Relaxed point defects in CuZn2GaTe4 (I-4)

Each is one defect in a periodic cell, named by the atoms that it adds and removes. Nearby atoms may have rearranged, and its site needn't be the most stable one. Unless it was free, the lattice is the bulk crystal's, which may come from another functional.

Cu in place of one Zn atom (Cu17Ga16Te64Zn31, charge -1), relaxed in r2SCAN:
128
Lattice="0 -12.1377 -12.1364 -12.1377 0 -12.1364 12.1377 0 -12.1364" pbc="T T T"
Cu 0.001 -9.116 -33.373
Ga -3.007 -12.101 -33.343
Te -1.525 -10.549 -31.858
Zn -0.033 -12.107 -30.384
Cu -3.018 -9.122 -30.356
Te -4.52 -10.582 -28.867
Te 1.545 -10.591 -28.869
Te -1.548 -7.612 -28.875
Zn -9.104 -12.134 -27.299
Zn 3.033 -12.129 -27.311
Ga -6.068 -9.115 -27.31
Ga -0.005 -9.104 -27.335
Te -1.48 -10.647 -25.758
Te 4.596 -10.644 -25.755
Te -4.595 -7.555 -25.756
Te 1.472 -7.561 -25.76
Te -1.479 -4.574 -25.754
Te -7.552 -10.642 -25.747
Cu -12.123 -12.123 -24.255
Cu 6.072 -12.134 -24.272
Zn -3.039 -9.102 -24.282
Zn 3.038 -9.098 -24.288
Cu 0 -6.067 -24.277
Zn -9.13 -9.135 -24.246
Te -4.583 -10.653 -22.797
Te 1.492 -10.65 -22.799
Te 7.565 -10.656 -22.798
Te -10.697 -10.611 -22.764
Te 4.584 -7.553 -22.794
Te -7.57 -7.549 -22.793
Te -1.494 -7.548 -22.795
Te -4.581 -4.581 -22.798
Te 1.49 -4.58 -22.798
Te -1.499 -1.478 -22.794
Ga -9.148 -12.104 -21.282
Ga 3.038 -12.133 -21.238
Zn -6.082 -9.102 -21.239
Zn -0.004 -9.104 -21.239
Zn 6.092 -9.102 -21.239
Ga -9.141 -6.105 -21.204
Ga -3.04 -6.061 -21.238
Ga 3.037 -6.066 -21.246
Zn 0.004 -3.016 -21.242
Te -7.634 -10.597 -19.689
Te -1.562 -10.596 -19.682
Te 4.515 -10.586 -19.684
Te -10.621 -7.665 -19.723
Te -4.514 -7.613 -19.679
Te 1.555 -7.611 -19.683
Te 7.637 -7.613 -19.68
Te -7.633 -4.526 -19.686
Te -1.557 -4.516 -19.684
Te 4.508 -4.522 -19.683
Te -4.517 -1.543 -19.691
Te 1.557 -1.538 -19.682
Zn -12.107 -6.098 -18.253
Zn -6.077 -12.132 -18.223
Zn 6.073 -12.136 -18.211
Cu -9.121 -9.093 -18.226
Cu -3.036 -9.103 -18.196
Cu 3.036 -9.1 -18.202
Zn -6.081 -6.067 -18.212
Zn -0.003 -6.062 -18.207
Zn 6.078 -6.074 -18.226
Cu -9.104 -3.037 -18.199
Cu -3.038 -3.029 -18.206
Cu 3.03 -3.029 -18.206
Te -4.531 -10.59 -16.723
Te 1.541 -10.581 -16.72
Te -7.62 -7.632 -16.739
Te -1.543 -7.616 -16.72
Te 4.533 -7.617 -16.729
Te -10.598 -4.527 -16.733
Te -4.528 -4.517 -16.729
Te 1.545 -4.516 -16.721
Te 7.609 -4.516 -16.729
Te -7.616 -1.544 -16.727
Te -1.534 -1.547 -16.737
Te 4.525 -1.547 -16.729
Zn -3.028 -12.134 -15.165
Ga -6.066 -9.089 -15.175
Zn -9.101 -6.075 -15.181
Zn -3.036 -6.061 -15.164
Zn 3.033 -6.079 -15.167
Zn 9.108 -6.07 -15.179
Ga -12.123 -3.037 -15.176
Ga -6.076 -3.034 -15.174
Ga -0.01 -3.035 -15.173
Ga 6.064 -3.034 -15.175
Zn -3.035 -0.007 -15.182
Ga -0.003 -9.102 -15.149
Te -1.483 -10.649 -13.605
Te -4.584 -7.562 -13.608
Te 1.481 -7.556 -13.606
Te -7.554 -4.58 -13.613
Te -1.469 -4.585 -13.607
Te 4.589 -4.577 -13.612
Te -10.671 -1.482 -13.61
Te -4.594 -1.488 -13.617
Te 1.479 -1.492 -13.617
Te 7.543 -1.491 -13.617
Zn -3.004 -9.065 -12.105
Cu -6.065 -6.065 -12.137
Cu -0.015 -6.085 -12.115
Cu 6.063 -6.072 -12.132
Zn -9.103 -3.022 -12.141
Zn -3.039 -3.04 -12.148
Zn 3.031 -3.036 -12.132
Zn 9.107 -3.026 -12.139
Cu -6.076 -0.001 -12.137
Cu -0.001 -0.001 -12.14
Te -4.578 -4.582 -10.654
Te 1.496 -4.59 -10.66
Te -1.487 -1.49 -10.659
Te 4.579 -1.478 -10.656
Te -1.434 -7.595 -10.617
Te -7.563 -1.48 -10.649
Ga -3 -6.103 -9.146
Zn -6.073 -3.035 -9.111
Zn 0.006 -3.049 -9.101
Zn 6.061 -3.037 -9.097
Ga -3.039 -0.007 -9.11
Te -1.562 -4.531 -7.552
Te -4.513 -1.548 -7.547
Te 1.559 -1.544 -7.544
Cu -3.031 -3.038 -6.072
Zn 0 0 -6.069
Te -1.543 -1.552 -4.587

Zn in place of one Ga atom (Cu16Ga15Te64Zn33, charge -1), relaxed in r2SCAN:
128
Lattice="0 -12.1377 -12.1364 -12.1377 0 -12.1364 12.1377 0 -12.1364" pbc="T T T"
Ga -3.025 -12.133 -33.369
Zn -0.003 -9.104 -33.354
Te -1.564 -10.596 -31.808
Zn 0.032 -12.117 -30.319
Cu 3.033 -9.118 -30.338
Te -4.522 -10.594 -28.865
Te 1.541 -10.578 -28.86
Te -1.542 -7.632 -28.859
Zn -3.013 -12.117 -27.274
Zn 3.008 -12.111 -27.337
Ga -6.046 -9.101 -27.31
Zn 0.002 -9.107 -27.305
Ga 6.052 -9.104 -27.309
Zn -3.009 -6.096 -27.339
Zn 3.006 -6.093 -27.273
Ga 0.004 -3.053 -27.308
Te -1.475 -10.652 -25.754
Te -7.538 -10.645 -25.75
Te 1.47 -7.555 -25.753
Te 4.587 -10.649 -25.747
Te -4.587 -7.557 -25.746
Te -1.479 -4.585 -25.747
Cu 6.065 -12.135 -24.271
Zn -3.017 -9.14 -24.305
Zn 3.012 -9.069 -24.305
Cu -6.063 -6.071 -24.272
Cu 0.013 -6.069 -24.272
Cu 6.064 -6.068 -24.272
Zn 3.036 -3.041 -24.273
Cu 0.002 0 -24.266
Te -10.644 -10.65 -22.788
Te 1.489 -10.658 -22.806
Te 7.56 -10.655 -22.791
Te -4.579 -10.649 -22.793
Te -7.557 -7.552 -22.79
Te -1.495 -7.551 -22.805
Te 4.58 -7.562 -22.793
Te -4.577 -4.581 -22.793
Te 1.485 -4.581 -22.788
Te -1.491 -1.489 -22.791
Zn -0.002 -9.104 -21.258
Ga 3.04 -6.067 -21.25
Ga 3.023 -12.126 -21.249
Zn -6.06 -9.108 -21.24
Zn 6.07 -9.1 -21.241
Ga -9.114 -6.08 -21.234
Ga -3.027 -6.076 -21.249
Ga 9.095 -6.06 -21.231
Zn 0.01 -3.033 -21.236
Zn 6.066 -3.036 -21.237
Ga 3.04 -0.001 -21.23
Te -7.62 -10.582 -19.689
Te -1.56 -10.595 -19.691
Te 4.514 -10.594 -19.685
Te -10.58 -7.61 -19.669
Te -4.515 -7.609 -19.68
Te 1.557 -7.613 -19.689
Te 7.62 -7.621 -19.687
Te -7.63 -4.528 -19.684
Te -1.559 -4.521 -19.686
Te 4.509 -4.525 -19.675
Te -4.515 -1.544 -19.684
Te 1.55 -1.542 -19.681
Zn 6.071 -12.134 -18.205
Cu -3.035 -9.104 -18.205
Cu 3.037 -9.103 -18.208
Cu 9.1 -9.09 -18.2
Zn -6.078 -6.074 -18.2
Zn 0.003 -6.062 -18.215
Zn 6.078 -6.065 -18.208
Zn 12.097 -6.089 -18.183
Cu -9.105 -3.039 -18.2
Cu -3.033 -3.03 -18.203
Cu 3.036 -3.027 -18.199
Cu 9.101 -3.04 -18.204
Zn 6.058 0.001 -18.209
Te -4.528 -10.588 -16.724
Te 1.544 -10.587 -16.726
Te -7.621 -7.616 -16.728
Te -1.545 -7.614 -16.729
Te 4.532 -7.621 -16.728
Te -10.594 -4.524 -16.729
Te -4.529 -4.513 -16.726
Te 1.545 -4.513 -16.722
Te 7.613 -4.517 -16.714
Te -7.613 -1.553 -16.727
Te -1.548 -1.547 -16.728
Te 4.524 -1.547 -16.716
Ga -0.004 -9.103 -15.172
Zn -3.036 -6.059 -15.168
Zn 3.041 -6.07 -15.172
Ga -6.076 -3.037 -15.164
Ga 0.002 -3.013 -15.171
Ga 6.064 -3.035 -15.184
Zn -9.098 0.001 -15.167
Zn 9.1 -0.01 -15.172
Te -1.482 -10.65 -13.61
Te -4.595 -7.558 -13.615
Te 1.477 -7.558 -13.613
Te -7.549 -4.579 -13.617
Te -1.474 -4.572 -13.612
Te 4.595 -4.579 -13.612
Te -10.66 -1.493 -13.612
Te -4.598 -1.494 -13.624
Te 1.479 -1.484 -13.607
Te 7.537 -1.492 -13.614
Zn 9.106 -3.037 -12.152
Zn -3.038 -9.099 -12.133
Zn 3.04 -9.103 -12.141
Cu -0.001 -6.068 -12.13
Zn -3.035 -3.023 -12.145
Zn 3.031 -3.029 -12.147
Cu -6.062 -0.001 -12.136
Cu -0.019 -0.002 -12.136
Te -4.577 -4.581 -10.666
Te 1.493 -4.582 -10.658
Te -7.559 -1.481 -10.661
Te 4.575 -1.481 -10.655
Te -1.493 -7.549 -10.646
Te -1.48 -1.492 -10.648
Zn 0.002 -3.039 -9.098
Zn 6.063 -3.036 -9.102
Ga -3.04 -0.008 -9.114
Te -1.551 -4.522 -7.548
Te -4.515 -1.544 -7.54
Te 1.559 -1.545 -7.546
Zn -0.003 -0.003 -6.079
Te -1.541 -1.558 -4.591
